Relaxed structures: Pm-3m ScAl3(100) on I4/m Nb5Te4(110)

8 cells of ScAl3(100) on 5 of Nb5Te4(110), with [012] along [1-13]; the film is strained by +1.0% and +0.2% in the plane and −0.1% along its normal. The learned potential PET-MAD placed the film on the substrate, for up to three pairs of terminations. DFT then relaxed up to 6 Å on each side of the interface, with the rest of the substrate held and the rest of the film rigid, and the same atoms of each slab alone.

The interface (72 Al, 50 Nb, 24 Sc and 40 Te atoms), relaxed in r2SCAN+rVV10:
186
Lattice="5.527 7.309 0 -12.8962 7.309 0 0 0 38.4" pbc="T T F"
Te -1.842 1.659 6.798
Te -11.054 8.968 6.798
Te -7.369 8.968 6.798
Te -3.685 8.968 6.798
Te 0 8.968 6.798
Nb -9.214 6.927 7.496
Nb -5.529 6.927 7.496
Nb -1.844 6.927 7.496
Nb 1.84 6.927 7.496
Nb -7.371 14.236 7.496
Te -7.37 4.812 7.561
Te -3.686 4.812 7.561
Te -0.001 4.812 7.561
Te -9.213 12.121 7.561
Te -5.528 12.121 7.561
Nb -3.685 2.356 8.918
Nb -0.001 2.356 8.918
Nb -9.212 9.665 8.918
Nb -5.527 9.665 8.918
Nb -1.843 9.665 8.918
Nb -11.054 7.412 9.44
Nb -7.369 7.412 9.44
Nb -3.685 7.412 9.44
Nb 0 7.412 9.44
Nb 3.685 7.412 9.44
Nb -5.526 5.101 9.774
Nb -1.841 5.101 9.774
Nb 1.843 5.101 9.774
Nb -7.368 12.41 9.774
Nb -3.683 12.41 9.774
Te -1.842 2.594 11.076
Te 1.842 2.594 11.076
Te -7.369 9.903 11.076
Te -3.685 9.903 11.076
Te 0 9.903 11.076
Nb 0 0.502 11.582
Nb -9.212 7.811 11.582
Nb -5.527 7.811 11.582
Nb -1.842 7.811 11.582
Nb 1.842 7.811 11.582
Te -7.369 5.667 11.862
Te -3.685 5.667 11.862
Te 0 5.667 11.862
Te 3.685 5.667 11.862
Te -5.527 12.976 11.862
Te 0 1.642 14.113
Te -9.212 8.95 14.113
Te -5.527 8.95 14.113
Te -1.842 8.95 14.113
Te 1.842 8.95 14.113
Nb -11.054 6.807 14.393
Nb -7.369 6.807 14.393
Nb -3.685 6.807 14.393
Nb 0 6.807 14.393
Nb 3.685 6.807 14.393
Te -1.831 4.741 14.92
Te -7.362 12.006 14.865
Te -3.681 12.043 14.943
Te 1.81 4.712 14.952
Te -5.511 4.747 15.061
Nb -1.872 2.223 16.176
Nb -11.054 9.48 16.196
Nb -7.404 9.512 16.182
Nb -3.698 9.528 16.194
Nb 0.08 9.496 16.231
Nb 5.436 7.208 16.545
Nb 1.91 7.228 16.581
Nb -9.223 7.25 16.599
Nb -5.542 7.287 16.626
Nb -1.816 7.322 16.585
Nb -9.181 12.112 16.99
Nb -5.577 12.323 17.041
Nb -7.447 4.998 17.112
Nb -3.521 5.118 17.105
Nb -0.069 5.115 17.094
Te -0.046 2.634 18.322
Te -3.57 2.635 18.422
Te -1.81 9.733 18.407
Te -5.589 9.86 18.37
Te -9.291 9.613 18.471
Nb -11.444 7.69 18.713
Nb 0.295 7.741 18.744
Nb -3.824 7.781 18.831
Nb 3.768 7.759 18.802
Nb -7.269 7.672 18.87
Te -5.504 5.509 19.048
Te 2.004 5.524 19.067
Te -9.377 5.77 19.146
Te -7.457 12.705 19.07
Te -1.772 5.867 19.247
Al -0.113 1.606 21.242
Sc -1.182 8.069 21.337
Sc -10.114 8.203 21.3
Sc -6.591 9.935 21.328
Sc -2.934 2.554 21.367
Sc 0.702 4.441 21.403
Al 1.636 7.258 21.435
Sc 4.504 6.292 21.529
Al -3.871 8.976 21.548
Sc -2.875 11.767 21.477
Al -5.669 3.498 21.608
Sc -4.774 6.304 21.588
Al -7.439 7.255 21.647
Al -9.362 10.915 21.661
Al -5.635 12.734 21.668
Al -2.052 5.278 21.91
Al 1.704 2.628 23.448
Al -1.046 3.41 23.481
Al -6.606 5.369 23.529
Al 2.574 5.402 23.47
Al -9.33 6.333 23.486
Al -0.138 6.306 23.491
Al -12.098 7.264 23.482
Al 3.51 8.111 23.48
Al -5.681 8.155 23.539
Al 0.756 8.989 23.487
Al -8.411 9.059 23.499
Al -2.007 9.906 23.49
Al -4.755 10.836 23.478
Al -7.489 11.777 23.51
Al -3.913 4.372 23.551
Al -2.931 7.247 23.552
Sc 0.767 4.449 25.537
Al -1.997 5.362 25.517
Al -9.365 10.866 25.531
Sc -2.918 11.773 25.549
Al -5.676 12.704 25.545
Al -0.146 1.706 25.576
Sc -2.913 2.612 25.573
Al -5.689 3.526 25.578
Sc -4.771 6.28 25.576
Sc 4.448 6.296 25.551
Al -7.52 7.218 25.569
Al 1.686 7.202 25.557
Sc -10.281 8.125 25.562
Sc -1.079 8.107 25.578
Al -3.838 9.036 25.583
Sc -6.588 9.963 25.58
Al 1.688 2.631 27.611
Al -1.074 3.549 27.61
Al -3.839 4.458 27.611
Al -6.601 5.376 27.61
Al 2.611 5.376 27.61
Al -9.366 6.286 27.611
Al -0.155 6.286 27.611
Al -12.128 7.203 27.61
Al -2.916 7.203 27.61
Al -5.682 8.113 27.611
Al 3.53 8.113 27.611
Al -8.443 9.03 27.61
Al 0.768 9.03 27.61
Al -1.997 9.94 27.611
Al -4.758 10.858 27.61
Al -7.524 11.768 27.611
Sc -2.919 2.632 29.634
Sc 0.765 4.459 29.634
Sc -4.762 6.287 29.634
Sc 4.45 6.287 29.634
Sc -10.289 8.114 29.634
Sc -1.077 8.114 29.634
Sc -6.604 9.941 29.634
Sc -2.919 11.768 29.634
Al -0.155 1.719 29.692
Al -5.682 3.546 29.692
Al -1.997 5.373 29.692
Al -7.524 7.201 29.692
Al 1.688 7.201 29.692
Al -3.839 9.028 29.692
Al -9.366 10.855 29.692
Al -5.682 12.682 29.692
Al 1.689 2.634 31.724
Al -1.076 3.549 31.722
Al -3.838 4.461 31.724
Al -6.603 5.376 31.722
Al 2.609 5.376 31.722
Al -9.365 6.288 31.724
Al -0.153 6.288 31.724
Al -12.13 7.204 31.722
Al -2.918 7.204 31.722
Al -5.68 8.115 31.724
Al 3.531 8.115 31.724
Al -8.445 9.031 31.722
Al 0.767 9.031 31.722
Al -1.996 9.943 31.724
Al -4.76 10.858 31.722
Al -7.522 11.77 31.724

The strained slab of Pm-3m ScAl3(100) alone (72 Al and 24 Sc atoms), relaxed in r2SCAN+rVV10:
96
Lattice="5.527 7.309 0 -12.8962 7.309 0 0 0 24" pbc="T T F"
Al -0.16 1.744 6.944
Sc -2.923 2.657 6.859
Al -5.687 3.571 6.944
Sc 0.761 4.484 6.858
Al -2.002 5.398 6.944
Sc -4.766 6.311 6.859
Sc 4.446 6.312 6.859
Al -7.529 7.226 6.944
Al 1.682 7.226 6.944
Sc -10.293 8.139 6.859
Sc -1.081 8.139 6.858
Al -3.845 9.053 6.944
Sc -6.608 9.966 6.858
Al -9.372 10.88 6.944
Sc -2.923 11.793 6.859
Al -5.687 12.707 6.944
Al 1.683 2.657 8.889
Al -1.081 3.571 8.884
Al -3.844 4.484 8.889
Al -6.608 5.398 8.884
Al 2.604 5.398 8.884
Al -9.371 6.311 8.889
Al -0.16 6.311 8.889
Al -12.135 7.225 8.884
Al -2.923 7.225 8.884
Al -5.687 8.139 8.889
Al 3.525 8.139 8.889
Al -8.45 9.053 8.884
Al 0.761 9.052 8.884
Al -2.002 9.966 8.889
Al -4.766 10.88 8.884
Al -7.529 11.793 8.889
Al -0.16 1.743 10.962
Sc -2.923 2.656 10.959
Al -5.687 3.57 10.962
Sc 0.761 4.483 10.959
Al -2.002 5.397 10.962
Sc -4.765 6.311 10.959
Sc 4.446 6.311 10.959
Al -7.529 7.225 10.962
Al 1.682 7.225 10.962
Sc -10.292 8.138 10.959
Sc -1.081 8.138 10.959
Al -3.845 9.052 10.962
Sc -6.608 9.965 10.959
Al -9.372 10.879 10.962
Sc -2.923 11.792 10.959
Al -5.687 12.706 10.962
Al 1.681 2.654 13.008
Al -1.08 3.571 13.007
Al -3.846 4.481 13.008
Al -6.607 5.399 13.007
Al 2.605 5.399 13.007
Al -9.372 6.309 13.008
Al -0.161 6.309 13.008
Al -12.134 7.226 13.007
Al -2.922 7.226 13.007
Al -5.688 8.136 13.008
Al 3.524 8.136 13.008
Al -8.449 9.053 13.007
Al 0.762 9.053 13.007
Al -2.003 9.963 13.008
Al -4.765 10.88 13.007
Al -7.53 11.79 13.008
Sc -2.925 2.655 15.03
Sc 0.759 4.482 15.03
Sc -4.768 6.309 15.03
Sc 4.444 6.309 15.03
Sc -10.295 8.137 15.03
Sc -1.083 8.137 15.03
Sc -6.61 9.964 15.03
Sc -2.925 11.791 15.03
Al -0.161 1.742 15.088
Al -5.688 3.569 15.088
Al -2.003 5.396 15.088
Al -7.53 7.223 15.088
Al 1.681 7.223 15.088
Al -3.846 9.051 15.088
Al -9.373 10.878 15.088
Al -5.688 12.705 15.088
Al 1.683 2.657 17.121
Al -1.082 3.572 17.119
Al -3.844 4.484 17.121
Al -6.609 5.399 17.119
Al 2.603 5.399 17.119
Al -9.371 6.311 17.121
Al -0.159 6.311 17.121
Al -12.136 7.226 17.119
Al -2.924 7.227 17.119
Al -5.686 8.138 17.121
Al 3.525 8.138 17.121
Al -8.451 9.054 17.119
Al 0.76 9.054 17.119
Al -2.002 9.966 17.121
Al -4.767 10.881 17.119
Al -7.529 11.793 17.121

The interface (72 Al, 50 Nb, 24 Sc and 40 Te atoms), relaxed in r2SCAN+rVV10:
186
Lattice="5.527 7.309 0 -12.8962 7.309 0 0 0 38.4" pbc="T T F"
Te -1.842 1.659 6.809
Te -11.054 8.968 6.809
Te -7.369 8.968 6.809
Te -3.685 8.968 6.809
Te 0 8.968 6.809
Nb -9.214 6.927 7.507
Nb -5.529 6.927 7.507
Nb -1.844 6.927 7.507
Nb 1.84 6.927 7.507
Nb -7.371 14.236 7.507
Te -7.37 4.812 7.572
Te -3.686 4.812 7.572
Te -0.001 4.812 7.572
Te -9.213 12.121 7.572
Te -5.528 12.121 7.572
Nb -3.685 2.356 8.929
Nb -0.001 2.356 8.929
Nb -9.212 9.665 8.929
Nb -5.527 9.665 8.929
Nb -1.843 9.665 8.929
Nb -11.054 7.412 9.45
Nb -7.369 7.412 9.45
Nb -3.685 7.412 9.45
Nb 0 7.412 9.45
Nb 3.685 7.412 9.45
Nb -5.526 5.101 9.785
Nb -1.841 5.101 9.785
Nb 1.843 5.101 9.785
Nb -7.368 12.41 9.785
Nb -3.683 12.41 9.785
Te -1.842 2.594 11.087
Te 1.842 2.594 11.087
Te -7.369 9.903 11.087
Te -3.685 9.903 11.087
Te 0 9.903 11.087
Nb 0 0.502 11.592
Nb -9.212 7.811 11.592
Nb -5.527 7.811 11.592
Nb -1.842 7.811 11.592
Nb 1.842 7.811 11.592
Te -7.369 5.667 11.873
Te -3.685 5.667 11.873
Te 0 5.667 11.873
Te 3.685 5.667 11.873
Te -5.527 12.976 11.873
Te 0 1.642 14.123
Te -9.212 8.95 14.123
Te -5.527 8.95 14.123
Te -1.842 8.95 14.123
Te 1.842 8.95 14.123
Nb -11.054 6.807 14.404
Nb -7.369 6.807 14.404
Nb -3.685 6.807 14.404
Nb 0 6.807 14.404
Nb 3.685 6.807 14.404
Te -5.513 4.702 14.895
Te -7.368 12.025 14.872
Te -1.833 4.748 14.961
Te 1.844 4.739 15.003
Te -3.691 12.046 15
Nb -1.834 2.226 16.151
Nb -11.063 9.508 16.173
Nb -7.315 9.53 16.172
Nb -3.749 9.508 16.219
Nb 0.017 9.508 16.172
Nb -9.227 7.25 16.624
Nb -5.552 7.237 16.591
Nb -1.867 7.268 16.627
Nb 1.893 7.28 16.62
Nb -7.365 14.583 16.638
Nb -7.269 4.915 17.035
Nb -3.722 4.999 17.04
Nb -0.026 5.047 17.101
Nb -9.105 12.297 17.055
Nb -5.664 12.287 17.056
Te -3.658 2.51 18.33
Te 0.038 2.516 18.328
Te -9.22 9.699 18.299
Te -1.848 9.675 18.387
Te -5.624 9.848 18.494
Nb -7.301 7.582 18.809
Nb -3.926 7.702 18.837
Nb 0.181 7.695 18.892
Nb 3.741 7.795 18.863
Te -9.249 5.567 19.001
Te 1.937 5.554 19.044
Te -1.9 5.676 19.142
Te -5.518 5.435 19.152
Te -7.371 12.843 19.189
Nb -11.145 7.812 19.358
Al -9.067 8.695 21.25
Al 1.014 2.47 21.343
Al -1.883 3.133 21.404
Al 5.241 7.316 21.356
Al -6.377 7.848 21.411
Al 2.527 7.922 21.361
Al -0.066 8.875 21.423
Al -2.942 9.62 21.364
Al -7.374 5.258 21.543
Al -10.292 6.038 21.51
Al -0.718 6.279 21.521
Al -3.723 7.012 21.533
Al -5.588 10.637 21.504
Al -4.654 4.258 21.573
Al -8.311 11.502 21.572
Al 1.893 5.085 21.651
Al -2.758 5.175 23.406
Al -0.968 10.645 23.436
Al -0.996 1.519 23.532
Sc -0.032 4.204 23.467
Sc 3.68 6.101 23.541
Al -8.32 6.991 23.454
Al 0.915 7.021 23.533
Sc -11.122 7.905 23.471
Al -4.647 8.814 23.483
Sc -7.415 9.689 23.525
Al -10.152 10.595 23.506
Sc -3.721 11.568 23.502
Al -6.506 12.456 23.48
Sc -3.724 2.435 23.555
Sc -5.548 6.076 23.613
Sc -1.872 7.92 23.567
Al 0.884 2.412 25.539
Al 1.813 5.143 25.534
Al -10.17 6.085 25.531
Al -0.95 6.062 25.539
Al -9.257 8.803 25.544
Al -5.569 10.656 25.539
Al -7.39 14.294 25.55
Al -1.872 3.344 25.551
Al -4.626 4.247 25.563
Al -7.416 5.165 25.561
Al -3.704 6.984 25.569
Al -6.484 7.907 25.564
Al 2.731 7.901 25.559
Al -0.03 8.825 25.568
Al -2.801 9.742 25.552
Al -8.317 11.55 25.553
Al -0.953 1.506 27.599
Sc -3.717 2.42 27.591
Sc -0.032 4.248 27.591
Al -2.796 5.161 27.599
Sc -5.559 6.075 27.591
Sc 3.653 6.075 27.591
Al -8.322 6.988 27.599
Al 0.889 6.988 27.599
Sc -11.086 7.902 27.591
Sc -1.874 7.902 27.591
Al -4.638 8.815 27.599
Sc -7.401 9.729 27.591
Al -10.165 10.643 27.599
Al -0.953 10.643 27.599
Sc -3.717 11.557 27.591
Al -6.48 12.47 27.599
Al 0.89 2.424 29.66
Al -1.875 3.34 29.66
Al -4.637 4.252 29.66
Al -7.402 5.168 29.66
Al 1.81 5.168 29.66
Al -10.164 6.079 29.66
Al -0.952 6.079 29.66
Al -3.717 6.995 29.66
Al -6.479 7.906 29.66
Al 2.733 7.906 29.66
Al -9.244 8.822 29.66
Al -0.032 8.822 29.66
Al -2.794 9.733 29.66
Al -5.559 10.649 29.66
Al -8.321 11.56 29.66
Al -7.402 14.304 29.66
Al -0.952 1.512 31.684
Sc -3.718 2.424 31.662
Sc -0.033 4.251 31.662
Al -2.795 5.166 31.684
Sc -5.56 6.079 31.662
Sc 3.651 6.079 31.662
Al -8.322 6.994 31.684
Al 0.89 6.994 31.684
Sc -11.087 7.906 31.662
Sc -1.876 7.906 31.662
Al -4.637 8.821 31.684
Sc -7.402 9.733 31.662
Al -10.164 10.648 31.684
Al -0.952 10.648 31.684
Sc -3.718 11.56 31.662
Al -6.479 12.475 31.684

The strained slab of Pm-3m ScAl3(100) alone (72 Al and 24 Sc atoms), relaxed in r2SCAN+rVV10:
96
Lattice="5.527 7.309 0 -12.8962 7.309 0 0 0 24" pbc="T T F"
Al 0.895 2.417 6.88
Al -1.87 3.332 6.883
Al -4.631 4.245 6.881
Al -7.398 5.16 6.883
Al 1.815 5.161 6.883
Al -10.161 6.071 6.881
Al -0.948 6.072 6.881
Al -3.712 6.986 6.882
Al -6.477 7.898 6.88
Al 2.735 7.897 6.88
Al -9.239 8.813 6.883
Al -0.027 8.813 6.882
Al -2.79 9.726 6.88
Al -5.556 10.643 6.882
Al -8.315 11.555 6.881
Al -7.396 14.295 6.883
Al -0.951 1.501 8.911
Al -2.792 5.156 8.911
Al -8.321 6.983 8.912
Al 0.891 6.983 8.911
Al -4.636 8.811 8.91
Al -10.161 10.638 8.91
Al -0.95 10.638 8.911
Al -6.477 12.466 8.911
Sc -3.713 2.415 8.974
Sc -0.028 4.241 8.973
Sc -5.556 6.071 8.973
Sc 3.656 6.07 8.974
Sc -11.083 7.899 8.974
Sc -1.872 7.899 8.973
Sc -7.398 9.724 8.973
Sc -3.713 11.55 8.973
Al 0.893 2.414 10.995
Al -1.871 3.331 10.994
Al -4.635 4.242 10.994
Al -7.398 5.158 10.994
Al 1.814 5.159 10.994
Al -10.162 6.068 10.994
Al -0.95 6.069 10.993
Al -3.713 6.985 10.994
Al -6.477 7.896 10.994
Al 2.735 7.896 10.994
Al -9.24 8.813 10.994
Al -0.028 8.813 10.994
Al -2.792 9.723 10.994
Al -5.555 10.64 10.994
Al -8.319 11.551 10.994
Al -7.397 14.294 10.994
Al -0.948 1.502 13.035
Sc -3.712 2.416 13.027
Sc -0.027 4.243 13.027
Al -2.791 5.156 13.035
Sc -5.554 6.07 13.027
Sc 3.658 6.07 13.027
Al -8.317 6.983 13.035
Al 0.894 6.983 13.035
Sc -11.081 7.897 13.027
Sc -1.869 7.897 13.027
Al -4.633 8.811 13.035
Sc -7.396 9.725 13.027
Al -10.16 10.638 13.035
Al -0.948 10.638 13.035
Sc -3.712 11.552 13.027
Al -6.475 12.465 13.035
Al 0.895 2.419 15.096
Al -1.869 3.336 15.096
Al -4.631 4.247 15.096
Al -7.396 5.163 15.096
Al 1.815 5.163 15.096
Al -10.159 6.074 15.096
Al -0.947 6.074 15.096
Al -3.712 6.99 15.096
Al -6.474 7.901 15.096
Al 2.738 7.901 15.096
Al -9.239 8.817 15.096
Al -0.027 8.817 15.096
Al -2.789 9.728 15.096
Al -5.554 10.645 15.096
Al -8.316 11.556 15.096
Al -7.396 14.299 15.096
Al -0.947 1.507 17.12
Sc -3.713 2.419 17.098
Sc -0.028 4.246 17.098
Al -2.79 5.162 17.12
Sc -5.555 6.074 17.098
Sc 3.657 6.074 17.098
Al -8.316 6.989 17.12
Al 0.895 6.989 17.12
Sc -11.082 7.901 17.098
Sc -1.87 7.901 17.098
Al -4.632 8.816 17.12
Sc -7.397 9.728 17.098
Al -10.159 10.643 17.12
Al -0.947 10.643 17.12
Sc -3.713 11.555 17.098
Al -6.474 12.471 17.12
